Relaxed point defects in Mg3Sn3Al2Ga8P16 (Pmn21)

Each is one defect in a periodic cell, named by the atoms that it adds and removes. Nearby atoms may have rearranged, and its site needn't be the most stable one. Unless it was free, the lattice is the bulk crystal's, which may come from another functional.

One P vacancy (Al8Ga32Mg12P63Sn12, charge -3), loosely relaxed in r2SCAN:
127
Lattice="-7.889 0 6.493 -7.889 0 -6.493 0 -27.4649 0" pbc="T T T"
Mg -7.891 -1.184 -6.487
Mg -7.891 -8.243 -5.617
P -9.878 -25.028 -4.132
P -5.904 -25.027 -4.132
P -9.898 -18.088 -4.125
P -5.884 -18.088 -4.126
P -7.89 -14.81 -4.089
P -9.891 -11.594 -4.109
P -5.892 -11.594 -4.109
P -9.86 -4.487 -4.095
P -5.92 -4.487 -4.095
P -7.89 -21.697 -3.983
P -7.891 -1.195 -3.958
Ga -9.735 -9.22 -3.533
Ga -6.045 -9.22 -3.534
Sn -7.891 -6.033 -3.43
Ga -9.849 -15.881 -3.264
Ga -5.932 -15.881 -3.264
Ga -7.891 -12.577 -3.284
Mg -11.804 -5.813 -3.265
Mg -3.976 -5.812 -3.265
Sn -7.891 -26.261 -3.247
Ga -9.85 -22.851 -3.246
Ga -5.93 -22.85 -3.246
Sn -7.891 -19.274 -3.248
Al -9.87 -2.355 -3.239
Al -5.912 -2.354 -3.24
P -9.812 -9.343 -1.024
P -5.969 -9.344 -1.024
P -13.818 -22.929 -0.884
P -9.854 -22.93 -0.884
P -5.928 -22.93 -0.884
P -1.964 -22.929 -0.884
P -5.913 -15.908 -0.85
P -11.826 -12.618 -0.853
P -7.891 -12.595 -0.851
P -3.955 -12.618 -0.852
P -13.829 -2.457 -0.882
P -1.952 -2.458 -0.882
P -9.85 -2.445 -0.87
P -5.931 -2.445 -0.87
P -13.8 -15.908 -0.848
P -9.869 -15.908 -0.85
P -1.981 -15.909 -0.848
P -13.924 -9.303 -0.755
P -1.857 -9.302 -0.755
P -7.89 -5.7 -0.813
P -11.839 -26.276 -0.718
P -3.944 -26.276 -0.718
P -7.891 -26.182 -0.724
P -11.835 -19.244 -0.737
P -7.89 -19.242 -0.728
P -3.946 -19.244 -0.737
P -11.833 -5.775 -0.732
P -3.947 -5.775 -0.732
Al -13.79 -25.124 -0.004
Al -9.885 -25.125 -0.003
Al -5.898 -25.125 -0.003
Al -1.993 -25.124 -0.004
Sn -11.835 -21.679 -0.011
Mg -7.891 -21.66 -0.012
Sn -3.946 -21.679 -0.011
Ga -13.82 -18.109 -0.002
Ga -9.848 -18.111 -0.003
Ga -5.932 -18.11 -0.003
Ga -1.961 -18.11 -0.002
Ga -11.831 -14.809 -0.014
Ga -7.891 -14.805 -0.019
Ga -3.95 -14.809 -0.014
Ga -13.785 -11.533 -0.003
Ga -9.868 -11.476 -0.033
Ga -5.913 -11.476 -0.033
Ga -1.996 -11.533 -0.003
Sn -11.784 -8.207 0.015
Sn -3.997 -8.207 0.014
Mg -7.891 -8.091 -0.024
Ga -9.848 -4.675 0.01
Ga -5.932 -4.675 0.009
Sn -11.841 -1.255 0.011
Sn -3.94 -1.255 0.011
Mg -7.89 -1.174 -0.005
Ga -13.798 -4.656 0.07
Ga -1.982 -4.656 0.07
P -9.873 -25.031 2.361
P -5.909 -25.031 2.36
P -9.889 -18.101 2.366
P -5.892 -18.101 2.366
P -11.816 -14.864 2.402
P -3.965 -14.864 2.401
P -7.891 -14.819 2.4
P -9.852 -11.532 2.402
P -5.931 -11.531 2.402
P -9.854 -4.564 2.389
P -5.927 -4.564 2.388
P -11.833 -21.777 2.513
P -3.947 -21.777 2.513
P -7.89 -21.708 2.509
P -11.749 -8.227 2.523
P -7.89 -8.218 2.51
P -4.031 -8.227 2.523
P -11.817 -1.252 2.528
P -3.964 -1.253 2.528
P -7.891 -1.218 2.524
Mg -11.83 -26.313 3.247
Sn -7.891 -26.276 3.247
Mg -3.952 -26.313 3.247
Ga -9.849 -22.855 3.247
Ga -5.931 -22.855 3.247
Mg -11.834 -19.371 3.242
Mg -3.947 -19.371 3.242
Sn -7.891 -19.293 3.247
Ga -9.839 -15.903 3.232
Ga -5.941 -15.902 3.231
Ga -11.833 -12.614 3.222
Ga -7.891 -12.594 3.221
Ga -3.951 -12.613 3.221
Al -9.856 -2.383 3.249
Al -5.925 -2.384 3.249
Ga -9.833 -9.307 3.334
Ga -5.947 -9.308 3.334
Sn -7.891 -5.834 3.358
P -7.891 -12.601 5.636
P -7.891 -26.192 5.771
P -7.89 -19.241 5.767
P -7.89 -5.83 5.913
Mg -7.891 -21.658 6.482
Ga -7.891 -14.807 6.478

One P vacancy (Al8Ga32Mg12P63Sn12, charge +1), relaxed in r2SCAN:
127
Lattice="-7.889 0 6.493 -7.889 0 -6.493 0 -27.4649 0" pbc="T T T"
Mg -7.884 -1.202 -6.428
P -9.665 -25.095 -4.1
P -9.91 -18.104 -4.12
P -5.883 -18.103 -4.117
P -7.892 -14.83 -4.082
P -9.858 -11.549 -4.087
P -5.927 -11.546 -4.088
P -5.908 -4.553 -4.132
P -9.856 -4.502 -4.129
P -7.922 -21.7 -3.968
P -7.895 -8.203 -3.977
P -7.864 -1.135 -3.925
Mg -11.707 -26.332 -3.259
Mg -4.163 -26.304 -3.252
Sn -7.43 -26.125 -3.309
Ga -7.891 -12.618 -3.253
Al -5.954 -2.367 -3.263
Al -9.831 -2.308 -3.253
Ga -9.859 -22.925 -3.238
Mg -11.838 -19.398 -3.231
Mg -3.951 -19.393 -3.237
Sn -7.897 -19.246 -3.223
Ga -9.851 -15.9 -3.249
Ga -5.932 -15.899 -3.247
Ga -9.877 -9.334 -3.241
Ga -5.909 -9.332 -3.242
Sn -7.895 -5.775 -3.25
Mg -3.948 -5.817 -3.247
Ga -5.948 -22.521 -3.055
P -13.843 -22.885 -0.871
P -9.869 -22.931 -0.875
P -1.974 -22.928 -0.855
P -13.84 -9.371 -0.874
P -9.831 -9.375 -0.873
P -5.95 -9.37 -0.874
P -1.943 -9.374 -0.874
P -13.841 -2.447 -0.9
P -9.851 -2.435 -0.889
P -5.933 -2.439 -0.894
P -1.957 -2.418 -0.889
P -5.934 -22.936 -0.785
P -13.803 -15.922 -0.841
P -9.872 -15.923 -0.84
P -5.912 -15.925 -0.839
P -1.985 -15.924 -0.841
P -11.837 -12.644 -0.837
P -7.89 -12.622 -0.838
P -3.949 -12.646 -0.836
P -11.779 -26.307 -0.687
P -7.863 -26.158 -0.749
P -3.945 -26.247 -0.71
P -11.843 -19.261 -0.717
P -3.95 -19.266 -0.725
P -7.894 -19.242 -0.717
P -11.833 -5.77 -0.741
P -3.943 -5.763 -0.731
P -7.891 -5.68 -0.736
Al -13.766 -25.168 -0.56
Mg -7.889 -1.133 -0.057
Al -9.833 -25.105 0.007
Al -1.975 -25.107 0.038
Sn -11.833 -21.677 -0.014
Sn -3.932 -21.669 0.033
Mg -7.928 -21.639 0.009
Mg -0.033 -21.637 0.008
Ga -13.83 -18.119 0.01
Ga -9.851 -18.122 0.009
Ga -5.934 -18.125 0.01
Ga -1.962 -18.124 0.004
Ga -11.837 -14.843 -0.008
Ga -7.891 -14.843 -0.005
Ga -3.948 -14.844 -0.007
Ga -13.794 -11.559 -0.004
Ga -9.878 -11.562 -0.004
Ga -5.904 -11.558 -0.003
Ga -1.992 -11.561 -0.003
Sn -11.834 -8.186 0.01
Sn -3.945 -8.183 0.012
Mg -7.892 -8.085 0.003
Mg -0.005 -8.086 0.004
Ga -13.795 -4.637 0.002
Ga -9.877 -4.624 0.003
Ga -5.906 -4.621 0.005
Ga -1.988 -4.61 0.005
Sn -11.852 -1.289 0.009
Sn -3.955 -1.229 -0.009
Al -5.91 -25.168 0.074
P -9.996 -25.06 2.374
P -9.904 -18.107 2.376
P -5.886 -18.11 2.379
P -11.837 -14.851 2.407
P -3.95 -14.854 2.408
P -7.895 -14.832 2.411
P -9.857 -11.549 2.405
P -5.928 -11.545 2.406
P -9.882 -4.538 2.363
P -5.916 -4.545 2.363
P -5.909 -25.068 2.45
P -11.835 -21.844 2.51
P -3.942 -21.818 2.538
P -7.92 -21.702 2.521
P -11.835 -8.227 2.523
P -7.894 -8.202 2.516
P -3.943 -8.215 2.525
P -11.859 -1.263 2.517
P -3.952 -1.276 2.506
P -7.905 -1.236 2.477
Sn -7.97 -26.314 3.206
Ga -5.964 -22.842 3.233
Ga -9.855 -15.903 3.244
Ga -5.936 -15.907 3.243
Ga -11.837 -12.617 3.241
Ga -7.892 -12.619 3.24
Ga -3.949 -12.618 3.24
Sn -7.899 -5.775 3.246
Mg -3.931 -5.792 3.232
Al -9.866 -2.352 3.243
Al -5.933 -2.358 3.229
Ga -9.836 -22.891 3.286
Sn -7.897 -19.274 3.266
Ga -9.876 -9.336 3.251
Ga -5.905 -9.327 3.251
P -7.916 -26.235 5.741
P -7.893 -12.621 5.656
P -7.892 -19.243 5.777
P -7.897 -5.681 5.757
Ga -7.893 -14.842 6.487

One P vacancy (Al8Ga32Mg12P63Sn12, charge -1), relaxed in r2SCAN:
127
Lattice="-7.889 0 6.493 -7.889 0 -6.493 0 -27.4649 0" pbc="T T T"
Mg -7.904 -8.068 -6.467
Mg -7.908 -1.089 -6.386
P -9.861 -18.125 -4.166
P -5.873 -18.108 -4.178
P -9.642 -25.156 -4.064
P -7.857 -21.761 -4.07
P -7.886 -14.829 -4.11
P -9.86 -11.546 -4.087
P -5.928 -11.543 -4.086
P -5.928 -4.571 -4.072
P -9.922 -4.545 -4.07
P -7.905 -8.192 -3.949
P -7.949 -1.275 -3.884
Ga -5.851 -23.152 -3.815
Ga -9.791 -22.942 -3.314
Sn -7.854 -19.355 -3.301
Ga -9.834 -15.937 -3.288
Ga -5.931 -15.929 -3.29
Ga -7.892 -12.629 -3.263
Sn -7.443 -26.315 -3.203
Mg -4.267 -26.238 -3.235
Ga -9.884 -9.333 -3.23
Ga -5.915 -9.326 -3.232
Sn -7.929 -5.759 -3.197
Mg -3.956 -5.807 -3.205
Al -5.994 -2.376 -3.2
Al -9.905 -2.344 -3.179
Mg -11.754 -26.239 -3.117
P -5.874 -23.076 -1.19
P -9.825 -22.956 -0.938
P -1.921 -22.952 -0.93
P -13.76 -22.788 -0.945
P -13.792 -15.928 -0.875
P -9.849 -15.929 -0.877
P -5.906 -15.943 -0.878
P -1.983 -15.939 -0.876
P -13.853 -9.367 -0.859
P -9.843 -9.363 -0.858
P -5.963 -9.358 -0.859
P -1.953 -9.366 -0.859
P -7.87 -19.286 -0.779
P -3.94 -19.302 -0.78
P -11.799 -19.227 -0.829
P -11.835 -12.651 -0.841
P -3.951 -12.65 -0.84
P -7.889 -12.62 -0.844
P -13.86 -2.401 -0.811
P -9.907 -2.38 -0.807
P -5.961 -2.411 -0.819
P -1.982 -2.386 -0.805
P -7.92 -26.208 -0.67
P -3.946 -26.245 -0.696
P -11.868 -5.743 -0.691
P -3.977 -5.74 -0.688
P -7.933 -5.649 -0.681
P -11.937 -26.155 -0.54
Mg -7.779 -21.76 -0.169
Sn -3.965 -21.787 -0.143
Sn -11.735 -21.63 -0.071
Ga -13.797 -18.151 -0.057
Ga -9.821 -18.149 -0.051
Al -9.873 -25.119 0.048
Al -5.941 -25.128 0.013
Ga -5.918 -18.169 -0.049
Ga -1.958 -18.164 -0.043
Ga -11.822 -14.867 -0.033
Ga -7.877 -14.858 -0.034
Ga -3.946 -14.868 -0.034
Ga -13.795 -11.564 -0.005
Ga -9.88 -11.561 -0.007
Ga -5.906 -11.555 -0.006
Ga -1.993 -11.563 -0.006
Sn -11.85 -8.163 0.026
Sn -3.957 -8.161 0.026
Mg -7.907 -8.059 0.024
Al -1.959 -25.118 0.064
Ga -13.83 -4.587 0.06
Ga -9.921 -4.567 0.061
Ga -5.94 -4.582 0.063
Ga -2.017 -4.575 0.061
Sn -11.893 -1.152 0.091
Sn -3.98 -1.176 0.073
Mg -7.922 -1.125 0.088
Al -13.792 -24.785 0.297
P -9.881 -18.115 2.321
P -5.871 -18.122 2.324
P -9.982 -25.083 2.425
P -5.882 -25.045 2.385
P -3.884 -21.853 2.387
P -11.775 -21.774 2.424
P -7.85 -21.743 2.395
P -11.828 -14.856 2.385
P -3.938 -14.862 2.386
P -7.88 -14.834 2.385
P -9.855 -11.547 2.406
P -5.929 -11.544 2.407
P -9.907 -4.493 2.426
P -5.942 -4.506 2.427
P -11.838 -8.219 2.54
P -7.903 -8.178 2.542
P -3.958 -8.219 2.541
P -11.906 -1.247 2.601
P -7.93 -1.154 2.624
P -3.987 -1.232 2.601
Mg -3.917 -19.451 3.144
Ga -9.82 -22.873 3.193
Ga -5.881 -22.844 3.197
Mg -11.829 -19.4 3.204
Sn -7.878 -19.336 3.174
Ga -9.837 -15.931 3.205
Ga -5.925 -15.936 3.209
Ga -11.836 -12.631 3.233
Ga -7.891 -12.633 3.231
Ga -3.947 -12.635 3.232
Ga -9.878 -9.333 3.26
Ga -5.919 -9.328 3.261
Mg -3.991 -5.806 3.283
Sn -7.925 -5.739 3.294
Al -9.898 -2.291 3.326
Al -5.97 -2.307 3.32
Sn -7.892 -26.189 3.366
P -7.894 -12.627 5.649
P -7.879 -19.229 5.688
P -7.926 -5.66 5.808
P -7.793 -26.086 5.918
Mg -7.896 -21.623 6.424
Ga -7.89 -14.866 6.458

One P vacancy (Al8Ga32Mg12P63Sn12, charge -2, atomic moments summing to 0.6 μB), loosely relaxed in r2SCAN:
127
Lattice="-7.889 0 6.493 -7.889 0 -6.493 0 -27.4649 0" pbc="T T T"
Mg -7.891 -1.179 -6.486
Mg -7.891 -8.19 -5.677
P -9.877 -25.033 -4.13
P -5.905 -25.033 -4.13
P -9.897 -18.09 -4.124
P -5.884 -18.09 -4.124
P -7.891 -14.827 -4.095
P -9.876 -11.61 -4.115
P -5.906 -11.611 -4.114
P -9.87 -4.479 -4.098
P -5.911 -4.478 -4.099
P -7.89 -21.697 -3.979
P -7.891 -1.19 -3.957
Ga -9.692 -9.291 -3.484
Ga -6.088 -9.292 -3.484
Sn -7.89 -5.966 -3.438
Ga -9.852 -15.887 -3.265
Ga -5.929 -15.887 -3.265
Ga -7.892 -12.612 -3.278
Mg -11.8 -5.81 -3.265
Mg -3.981 -5.81 -3.265
Sn -7.891 -26.26 -3.246
Mg -3.941 -26.318 -3.241
Ga -9.852 -22.856 -3.244
Ga -5.929 -22.856 -3.243
Sn -7.89 -19.276 -3.246
Al -9.866 -2.344 -3.232
Al -5.915 -2.344 -3.232
P -9.804 -9.341 -1.01
P -5.978 -9.341 -1.01
P -13.814 -22.928 -0.878
P -9.861 -22.93 -0.878
P -5.921 -22.93 -0.878
P -1.968 -22.927 -0.878
P -13.799 -15.904 -0.853
P -9.871 -15.906 -0.852
P -5.911 -15.906 -0.853
P -1.983 -15.905 -0.852
P -11.828 -12.612 -0.854
P -7.891 -12.601 -0.851
P -3.954 -12.612 -0.853
P -13.833 -2.458 -0.887
P -1.948 -2.458 -0.887
P -9.849 -2.445 -0.866
P -5.932 -2.445 -0.865
P -13.926 -9.299 -0.751
P -1.856 -9.298 -0.751
P -7.89 -5.696 -0.823
P -11.838 -26.287 -0.714
P -3.944 -26.287 -0.714
P -7.891 -26.181 -0.729
P -11.836 -19.251 -0.734
P -3.946 -19.252 -0.733
P -7.89 -19.238 -0.731
P -11.835 -5.767 -0.733
P -3.945 -5.766 -0.733
Al -13.789 -25.129 -0.003
Al -9.885 -25.13 -0.002
Al -5.897 -25.13 -0.001
Al -1.993 -25.128 -0.004
Sn -11.836 -21.68 -0.002
Mg -7.891 -21.659 -0.01
Sn -3.946 -21.68 -0.002
Ga -13.821 -18.108 -0.002
Ga -9.848 -18.111 -0.002
Ga -5.933 -18.11 -0.002
Ga -1.96 -18.109 -0.001
Ga -11.833 -14.808 -0.019
Ga -7.891 -14.813 -0.018
Ga -3.949 -14.808 -0.019
Ga -13.79 -11.537 -0.012
Ga -9.864 -11.485 -0.036
Ga -5.918 -11.485 -0.036
Ga -1.991 -11.536 -0.012
Sn -11.792 -8.19 -0.001
Sn -3.99 -8.19 -0.002
Mg -7.891 -8.07 -0.011
Ga -9.845 -4.669 0.007
Ga -5.935 -4.669 0.008
Sn -11.843 -1.263 0.016
Sn -3.938 -1.263 0.016
Mg -7.891 -1.167 -0.004
Ga -13.801 -4.647 0.064
Ga -1.98 -4.647 0.064
P -9.87 -25.04 2.364
P -5.911 -25.04 2.365
P -9.889 -18.093 2.368
P -5.892 -18.093 2.368
P -11.821 -14.851 2.398
P -3.96 -14.851 2.397
P -7.891 -14.81 2.397
P -9.853 -11.512 2.398
P -5.929 -11.512 2.399
P -9.857 -4.572 2.384
P -5.925 -4.572 2.385
P -11.832 -21.781 2.514
P -3.949 -21.781 2.514
P -7.89 -21.706 2.512
P -11.83 -8.238 2.514
P -7.89 -8.212 2.512
P -3.951 -8.238 2.513
P -11.821 -1.259 2.53
P -3.96 -1.259 2.53
P -7.891 -1.224 2.523
Sn -7.891 -26.285 3.247
Ga -9.849 -22.862 3.249
Ga -5.932 -22.862 3.25
Mg -11.832 -19.374 3.244
Mg -3.949 -19.374 3.244
Sn -7.891 -19.287 3.247
Ga -9.841 -15.894 3.229
Ga -5.94 -15.895 3.227
Ga -11.824 -12.61 3.223
Ga -7.891 -12.587 3.214
Ga -3.957 -12.61 3.222
Al -9.859 -2.385 3.245
Al -5.922 -2.385 3.245
Mg -3.951 -26.318 3.252
Ga -9.857 -9.295 3.336
Ga -5.924 -9.295 3.336
Sn -7.891 -5.826 3.352
P -7.89 -12.604 5.628
P -7.891 -26.191 5.765
P -7.891 -19.235 5.764
P -7.89 -5.827 5.903
Mg -7.891 -21.654 6.486
Ga -7.891 -14.814 6.473

One Mg vacancy (Al8Ga32Mg11P64Sn12, charge -2), loosely relaxed in r2SCAN:
127
Lattice="-7.889 0 6.493 -7.889 0 -6.493 0 -27.4649 0" pbc="T T T"
P -7.89 -8.228 -4.171
P -9.875 -25.049 -4.128
P -5.904 -25.049 -4.128
P -9.894 -18.076 -4.115
P -5.885 -18.076 -4.115
P -7.89 -14.793 -4.08
P -9.854 -11.52 -4.1
P -5.926 -11.52 -4.101
P -9.851 -4.569 -4.136
P -5.931 -4.569 -4.135
P -7.889 -21.699 -3.974
P -7.89 -1.227 -3.972
Ga -9.849 -15.866 -3.256
Ga -5.93 -15.866 -3.257
Ga -7.89 -12.568 -3.261
Ga -9.827 -9.282 -3.269
Ga -5.954 -9.282 -3.268
Sn -7.891 -5.88 -3.275
Mg -3.956 -5.829 -3.256
Al -9.852 -2.404 -3.25
Al -5.928 -2.404 -3.25
Sn -7.889 -26.287 -3.249
Ga -9.849 -22.866 -3.24
Ga -5.93 -22.866 -3.24
Mg -11.834 -19.369 -3.243
Mg -3.945 -19.369 -3.243
Sn -7.889 -19.269 -3.238
P -13.811 -22.934 -0.873
P -9.857 -22.936 -0.873
P -5.921 -22.936 -0.873
P -1.968 -22.934 -0.874
P -9.851 -9.34 -0.888
P -5.932 -9.34 -0.887
P -13.838 -2.478 -0.893
P -9.849 -2.463 -0.884
P -5.931 -2.462 -0.884
P -1.941 -2.477 -0.893
P -13.799 -15.894 -0.842
P -9.874 -15.892 -0.842
P -5.906 -15.892 -0.843
P -1.98 -15.895 -0.842
P -11.841 -12.591 -0.838
P -7.89 -12.592 -0.836
P -3.939 -12.592 -0.839
P -14.054 -9.232 -0.789
P -1.726 -9.233 -0.789
P -7.89 -5.7 -0.751
P -11.837 -26.299 -0.719
P -3.942 -26.299 -0.719
P -7.889 -26.197 -0.731
P -11.834 -19.249 -0.724
P -7.89 -19.23 -0.721
P -3.945 -19.249 -0.725
P -11.839 -5.785 -0.732
P -3.941 -5.787 -0.732
Al -13.786 -25.137 -0.004
Al -9.884 -25.14 -0.004
Al -5.895 -25.14 -0.004
Al -1.993 -25.137 -0.004
Sn -11.833 -21.68 0.001
Mg -7.889 -21.654 -0.007
Sn -3.945 -21.68 0.001
Ga -13.821 -18.099 0.005
Ga -9.848 -18.098 0.006
Ga -5.931 -18.098 0.006
Ga -1.958 -18.099 0.005
Ga -11.841 -14.786 -0.011
Ga -7.89 -14.804 -0.007
Ga -3.939 -14.787 -0.011
Ga -9.875 -11.509 -0.003
Ga -5.904 -11.509 -0.002
Ga -13.808 -11.441 -0.037
Ga -1.974 -11.441 -0.036
Sn -11.915 -8.22 -0.004
Sn -3.867 -8.222 -0.004
Mg -7.891 -8.093 0.012
Ga -13.857 -4.708 -0.015
Ga -9.877 -4.671 0.014
Ga -5.902 -4.67 0.012
Ga -1.924 -4.708 -0.015
Sn -11.849 -1.283 -0.005
Sn -3.93 -1.283 -0.004
Mg -7.89 -1.187 -0.012
P -9.875 -25.05 2.365
P -5.903 -25.05 2.365
P -9.894 -18.076 2.379
P -5.885 -18.076 2.379
P -11.835 -14.813 2.407
P -7.89 -14.797 2.41
P -3.944 -14.813 2.407
P -9.854 -11.512 2.414
P -5.926 -11.513 2.414
P -9.852 -4.575 2.376
P -5.928 -4.574 2.375
P -11.834 -21.783 2.519
P -3.944 -21.783 2.519
P -7.889 -21.7 2.517
P -11.831 -8.236 2.518
P -7.892 -8.219 2.496
P -3.951 -8.236 2.519
P -11.836 -1.308 2.513
P -3.944 -1.308 2.514
P -7.89 -1.224 2.514
Mg -11.834 -26.355 3.243
Mg -3.944 -26.354 3.243
Sn -7.889 -26.287 3.244
Ga -9.85 -15.866 3.238
Ga -5.929 -15.866 3.238
Ga -11.84 -12.563 3.238
Ga -7.89 -12.577 3.241
Ga -3.94 -12.564 3.239
Mg -3.936 -5.83 3.237
Al -9.852 -2.398 3.241
Al -5.928 -2.398 3.24
Ga -9.849 -22.866 3.252
Ga -5.929 -22.865 3.252
Sn -7.89 -19.271 3.255
Ga -9.869 -9.303 3.346
Ga -5.914 -9.303 3.346
Sn -7.89 -5.832 3.321
P -7.891 -12.589 5.65
P -7.889 -26.196 5.763
P -7.89 -19.234 5.773
P -7.89 -5.914 5.82
Mg -7.89 -21.655 6.488
Ga -7.89 -14.793 6.486
Mg -7.889 -1.187 6.481

One Mg vacancy (Al8Ga32Mg11P64Sn12, charge -1, atomic moments summing to 0.5 μB), relaxed in r2SCAN:
127
Lattice="-7.889 0 6.493 -7.889 0 -6.493 0 -27.4649 0" pbc="T T T"
P -7.89 -8.226 -4.171
P -9.875 -25.046 -4.131
P -5.905 -25.046 -4.131
P -9.894 -18.081 -4.118
P -5.886 -18.081 -4.118
P -7.89 -14.802 -4.081
P -9.852 -11.515 -4.085
P -5.928 -11.515 -4.085
P -9.843 -4.567 -4.141
P -5.937 -4.567 -4.141
P -7.89 -21.697 -3.979
P -7.89 -1.223 -3.974
Ga -9.847 -15.882 -3.252
Ga -5.932 -15.881 -3.252
Ga -7.89 -12.584 -3.259
Ga -9.81 -9.286 -3.251
Ga -5.97 -9.286 -3.251
Sn -7.89 -5.878 -3.279
Mg -3.956 -5.805 -3.254
Al -9.848 -2.394 -3.253
Al -5.932 -2.394 -3.253
Sn -7.89 -26.277 -3.249
Ga -9.85 -22.861 -3.245
Ga -5.929 -22.861 -3.245
Mg -3.945 -19.374 -3.245
Sn -7.89 -19.275 -3.235
P -13.811 -22.932 -0.88
P -9.857 -22.932 -0.88
P -5.923 -22.932 -0.88
P -1.968 -22.932 -0.88
P -9.9 -9.342 -0.871
P -5.881 -9.343 -0.871
P -13.831 -2.459 -0.886
P -9.852 -2.455 -0.887
P -5.928 -2.455 -0.887
P -1.949 -2.459 -0.886
P -13.797 -15.909 -0.839
P -9.871 -15.897 -0.839
P -5.909 -15.897 -0.84
P -1.983 -15.909 -0.839
P -11.847 -12.602 -0.834
P -7.89 -12.585 -0.837
P -3.933 -12.603 -0.834
P -14.025 -9.308 -0.844
P -1.756 -9.308 -0.844
P -7.89 -5.689 -0.753
P -11.833 -26.284 -0.725
P -3.947 -26.284 -0.726
P -7.89 -26.192 -0.732
P -11.831 -19.259 -0.728
P -3.948 -19.259 -0.728
P -7.89 -19.232 -0.719
P -11.861 -5.761 -0.732
P -3.92 -5.761 -0.732
Al -13.786 -25.13 -0.005
Al -9.879 -25.13 -0.003
Al -5.9 -25.13 -0.003
Al -1.993 -25.13 -0.005
Sn -11.833 -21.691 0.002
Mg -7.89 -21.658 -0.01
Sn -3.946 -21.691 0.001
Ga -13.815 -18.119 0.004
Ga -9.851 -18.111 0.005
Ga -5.929 -18.111 0.005
Ga -1.965 -18.119 0.004
Ga -11.841 -14.809 -0.007
Ga -7.89 -14.811 -0.007
Ga -3.939 -14.809 -0.007
Ga -13.821 -11.496 -0.008
Ga -9.883 -11.521 0.001
Ga -5.897 -11.522 0.001
Ga -1.959 -11.496 -0.007
Sn -11.946 -8.161 0.036
Sn -3.835 -8.161 0.036
Mg -7.89 -8.079 -0.018
Ga -13.877 -4.673 -0.016
Ga -1.903 -4.673 -0.016
Ga -9.877 -4.649 0.009
Ga -5.903 -4.649 0.009
Sn -11.845 -1.253 -0.004
Sn -3.935 -1.253 -0.004
Mg -7.89 -1.174 -0.014
P -9.875 -25.047 2.364
P -5.904 -25.047 2.364
P -9.892 -18.082 2.375
P -5.887 -18.082 2.375
P -11.834 -14.823 2.412
P -7.89 -14.805 2.41
P -3.945 -14.823 2.412
P -9.853 -11.524 2.415
P -5.926 -11.524 2.415
P -9.854 -4.567 2.369
P -5.926 -4.567 2.368
P -11.834 -21.782 2.516
P -3.945 -21.782 2.516
P -7.89 -21.699 2.512
P -7.89 -8.178 2.48
P -11.836 -1.309 2.514
P -3.944 -1.309 2.514
P -7.89 -1.221 2.513
P -11.845 -8.229 2.552
P -3.936 -8.229 2.552
Mg -11.835 -26.347 3.239
Sn -7.89 -26.277 3.244
Mg -3.945 -26.347 3.239
Ga -9.85 -22.861 3.249
Ga -5.929 -22.861 3.249
Mg -3.945 -19.374 3.248
Ga -9.848 -15.884 3.241
Ga -5.931 -15.884 3.241
Ga -11.841 -12.582 3.239
Ga -7.89 -12.598 3.244
Ga -3.939 -12.582 3.239
Mg -3.935 -5.805 3.24
Al -9.849 -2.385 3.244
Al -5.931 -2.385 3.245
Sn -7.89 -19.278 3.259
Ga -9.844 -9.309 3.283
Ga -5.936 -9.309 3.283
Sn -7.89 -5.785 3.347
P -7.89 -12.619 5.659
P -7.89 -26.187 5.762
P -7.89 -19.237 5.775
P -7.89 -5.908 5.835
Mg -7.89 -21.661 6.486
Ga -7.89 -14.831 6.486
Mg -7.89 -1.168 6.482
